Relaxed point defects in BiGaO4 (Cmmm)

Each is one defect in a periodic cell, named by the atoms that it adds and removes. Nearby atoms may have rearranged, and its site needn't be the most stable one. Unless it was free, the lattice is the bulk crystal's, which may come from another functional.

N in place of one O atom (Bi12Ga12NO47, charge +3), loosely relaxed in r2SCAN:
72
Lattice="0 0 9.6528 -6.5535 -6.6858 3.2176 9.8303 -3.3429 0" pbc="T T T"
Ga 6.461 -3.326 1.42
Ga -0.203 -3.489 1.499
O 6.538 -5.264 1.597
O 3.348 -4.775 1.556
O -0.088 -1.542 1.592
O 3.062 -1.935 1.741
Bi 0.064 -6.775 3.201
O -1.981 -6.731 3.174
Bi 6.558 -6.661 3.194
Bi 3.543 -3.485 3.164
O -1.187 -3.408 3.208
O 1.314 -3.422 3.236
O 5.589 -3.298 3.183
Bi 1.163 -1.364 3.158
Bi 3.256 -9.798 3.343
O 2.143 -6.796 3.253
O -4.381 -6.656 3.267
O 4.475 -6.748 3.251
O 8.111 -3.128 3.42
O 3.099 -1.883 4.609
Ga -3.102 -6.561 4.728
Ga 3.294 -6.504 4.821
O 0.034 -5.346 4.786
O 6.555 -5.241 4.78
O -3.134 -4.638 4.822
O -0.066 -1.497 4.802
O 0.119 -8.098 4.857
O 3.387 -4.627 4.857
Ga -0.168 -3.478 4.926
Ga 6.543 -3.307 4.941
O -2.033 -6.711 6.386
Bi 0.024 -6.663 6.422
O 4.448 -6.749 6.364
O 2.094 -6.602 6.372
Bi 6.516 -6.606 6.411
O -4.422 -6.325 6.371
O 7.74 -3.411 6.448
O 1.148 -3.326 6.428
Bi 3.2 -3.154 6.404
O 5.282 -3.201 6.412
O -1.251 -3.257 6.487
Bi -0.018 -0.117 6.471
N 2.552 -9.047 6.639
O 2.996 -8.71 7.807
O 0.053 -8.057 8.017
Ga -3.133 -6.545 8.031
Ga 3.283 -6.517 7.973
O -0.05 -5.282 8.009
O 6.399 -5.257 8.016
O -3.25 -4.649 8.001
O 3.277 -4.603 7.962
Ga 6.503 -3.313 8.027
O 3.129 -1.869 8.046
Ga -0.039 -3.262 8.053
O 0.026 -1.298 8.181
O -4.501 -6.658 9.522
O 4.443 -6.727 9.549
O -2.079 -6.716 9.644
Bi 0.012 -6.658 9.616
O 2.086 -6.633 9.556
Bi 6.494 -6.639 9.614
O -1.286 -3.386 9.591
O 1.122 -3.431 9.645
O 7.635 -3.36 9.6
Bi 3.147 -3.298 9.622
O 5.197 -3.197 9.629
O 3.287 -8.641 11.141
O 0.08 -8.061 11.194
Ga 3.264 -6.749 11.175
O -3.288 -4.683 11.225
Ga -3.301 -6.624 11.265
O 0.08 -5.352 11.273

N in place of one O atom (Bi12Ga12NO47, charge +2, atomic moments summing to 0.9 μB), loosely relaxed in r2SCAN:
72
Lattice="0 0 9.6528 -6.5535 -6.6858 3.2176 9.8303 -3.3429 0" pbc="T T T"
N 1.277 -1.347 1.086
O 0.019 -1.388 1.278
O 6.527 -5.318 1.625
Ga -0.072 -3.478 1.632
Ga 6.406 -3.358 1.613
O 3.62 -1.94 1.568
O 3.208 -4.693 1.712
Bi -0.077 -6.714 3.231
Bi 6.538 -6.673 3.232
O -2.196 -6.589 3.185
O -1.218 -3.323 3.2
O 7.697 -3.333 3.169
O 1.175 -3.223 3.163
Bi 3.252 -3.18 3.209
O 2.054 -6.889 3.319
O 4.425 -6.757 3.285
O 5.318 -3.383 3.26
Bi 2.834 -9.125 3.414
O -4.877 -7.019 3.666
O -0.077 -8.056 4.84
O 0.035 -5.272 4.777
O 6.504 -5.296 4.827
O -3.345 -4.746 4.807
O 3.162 -4.543 4.835
Ga 0.009 -3.251 4.795
Ga 6.549 -3.313 4.832
O 3.304 -1.864 4.832
O -0.017 -1.28 4.782
Ga -3.077 -6.669 4.937
Ga 3.323 -6.361 4.863
O 2.139 -6.862 6.348
O 4.476 -6.776 6.383
O -4.403 -6.741 6.414
Bi 0.071 -6.614 6.423
Bi -3.26 -3.344 6.421
O -1.195 -3.308 6.406
O 5.308 -3.29 6.426
O 7.73 -3.327 6.433
O 1.173 -3.203 6.422
O -1.99 -6.593 6.496
Bi 3.243 -3.176 6.463
Bi 3.266 -9.75 6.557
Bi 0.001 -0.126 6.559
O 3.229 -4.696 7.948
O 0.072 -8.03 8.014
Ga 3.318 -6.658 8.047
O 6.548 -5.318 8.015
O 0.082 -5.246 8.022
O -3.342 -4.692 8.046
Ga 6.503 -3.364 7.995
Ga -0.026 -3.214 8.042
Ga -3.286 -6.621 8.051
O 3.211 -1.886 8.137
O -0.072 -1.283 8.226
O 3.308 -8.589 8.263
Bi 0.065 -6.672 9.619
Bi 6.546 -6.66 9.647
O -2.001 -6.629 9.593
O 2.106 -6.524 9.636
O 4.495 -6.504 9.639
O 5.277 -3.408 9.619
O 7.567 -3.341 9.641
O -4.448 -6.691 9.677
O -1.218 -3.428 9.681
O 1.178 -3.421 9.662
Bi 3.244 -3.422 9.658
O 3.286 -8.523 11.147
Ga -3.126 -6.657 11.112
Ga 3.315 -6.594 11.198
O -0.03 -8.05 11.252
O 0.023 -5.364 11.297
O -3.408 -4.734 11.282

N in place of one O atom (Bi12Ga12NO47, atomic moments summing to 0.7 μB), loosely relaxed in r2SCAN:
72
Lattice="0 0 9.6528 -6.5535 -6.6858 3.2176 9.8303 -3.3429 0" pbc="T T T"
O 6.539 -5.305 1.601
O 3.292 -4.72 1.607
Ga -0.002 -3.347 1.6
Ga 6.544 -3.346 1.6
O 3.259 -1.959 1.59
O 0.013 -1.406 1.603
O -4.473 -6.67 3.213
O -2.068 -6.693 3.216
Bi 0.003 -6.681 3.212
O 2.076 -6.651 3.204
O 4.484 -6.684 3.206
Bi 6.554 -6.683 3.211
O 1.201 -3.36 3.214
O 7.748 -3.365 3.208
O -1.203 -3.338 3.217
Bi 3.274 -3.325 3.199
O 5.346 -3.313 3.209
Bi 0 -0.033 3.234
N 3.268 -8.596 4.821
O 0.058 -8.067 4.819
Ga -3.275 -6.688 4.818
Ga 3.28 -6.608 4.82
O -0.005 -5.308 4.822
O 6.534 -5.301 4.818
O -3.279 -4.723 4.823
O 3.294 -4.688 4.822
Ga 0.001 -3.351 4.822
Ga 6.556 -3.34 4.817
O 3.263 -1.952 4.819
O 0.014 -1.39 4.835
O -4.471 -6.682 6.427
O -2.07 -6.704 6.424
Bi 0.002 -6.686 6.43
O 2.076 -6.655 6.435
O 4.484 -6.684 6.433
Bi 6.553 -6.677 6.429
O 1.204 -3.354 6.429
O 7.756 -3.361 6.428
O -1.202 -3.335 6.427
Bi 3.28 -3.32 6.439
O 5.354 -3.319 6.429
O 3.266 -8.647 8.042
O 0.022 -8.065 8.039
Ga -3.278 -6.68 8.036
Ga 3.278 -6.685 8.039
O -0.022 -5.308 8.036
O 6.542 -5.302 8.038
O -3.267 -4.722 8.035
O 3.294 -4.718 8.031
Ga 0 -3.351 8.036
Ga 6.555 -3.34 8.039
O 3.262 -1.954 8.05
O 0.014 -1.388 8.024
Bi 3.277 -10.012 9.646
O -4.478 -6.677 9.648
O -2.076 -6.701 9.648
Bi 0.001 -6.683 9.645
O 2.076 -6.66 9.645
O 4.479 -6.691 9.644
Bi 6.552 -6.684 9.647
O 1.199 -3.366 9.641
Bi 3.273 -3.355 9.647
O 7.746 -3.362 9.647
O -1.205 -3.334 9.64
O 5.346 -3.322 9.646
Bi -0.002 -0.031 9.625
O 3.261 -8.645 11.249
O 0.02 -8.063 11.256
Ga -3.278 -6.681 11.26
Ga 3.279 -6.685 11.252
O -0.019 -5.303 11.253
O -3.265 -4.722 11.256

One interstitial He atom (Bi8Ga8HeO32), relaxed in r2SCAN with the lattice free:
49
Lattice="-6.564 -0.0104 -6.4171 -0.0106 -6.7252 6.4171 -13.1492 -13.4711 12.8341" pbc="T T T"
O -6.503 -1.367 -4.863
O -7.776 -3.053 -3.203
O -9.834 -4.749 -1.664
Ga -6.567 -3.351 -1.603
O -11.058 -6.652 0
O -8.64 -6.716 -0.009
Bi -6.567 -6.662 -0.002
O -5.369 -3.465 0
O -13.088 -8.146 1.546
Ga -9.852 -6.732 1.601
O -6.601 -5.354 1.648
O -3.27 -4.739 1.674
O -14.354 -10.059 3.214
O -11.945 -10.065 3.214
Bi -9.878 -9.977 3.214
O -8.647 -6.794 3.214
Bi -6.578 -6.795 3.214
O -4.499 -6.747 3.214
He -1.65 -5.048 3.214
O -16.4 -11.499 4.78
Ga -13.15 -10.121 4.827
Ga -3.296 -6.756 4.814
O -9.913 -8.707 4.882
O -6.513 -8.093 4.874
O -15.215 -13.452 6.437
O -17.632 -13.388 6.427
Bi -13.141 -13.398 6.43
O -11.944 -10.201 6.427
Bi -9.871 -10.18 6.415
O -7.797 -10.126 6.408
Ga -16.435 -13.502 8.031
Ga -6.586 -10.11 8.018
O -3.349 -8.697 7.963
O -13.167 -12.103 8.091
O -9.836 -11.488 8.065
O -18.513 -16.831 9.631
Bi -16.435 -16.783 9.631
O -15.226 -13.8 9.631
Bi -13.135 -13.601 9.631
O -11.068 -13.513 9.631
Ga -9.862 -13.457 11.244
O -6.612 -12.079 11.197
O -16.499 -15.485 11.291
O -13.099 -14.871 11.299
Bi -16.446 -16.916 12.847
O -14.372 -16.862 12.854
Ga -13.152 -16.811 14.448
O -9.935 -15.475 14.388
O -13.178 -18.829 17.588
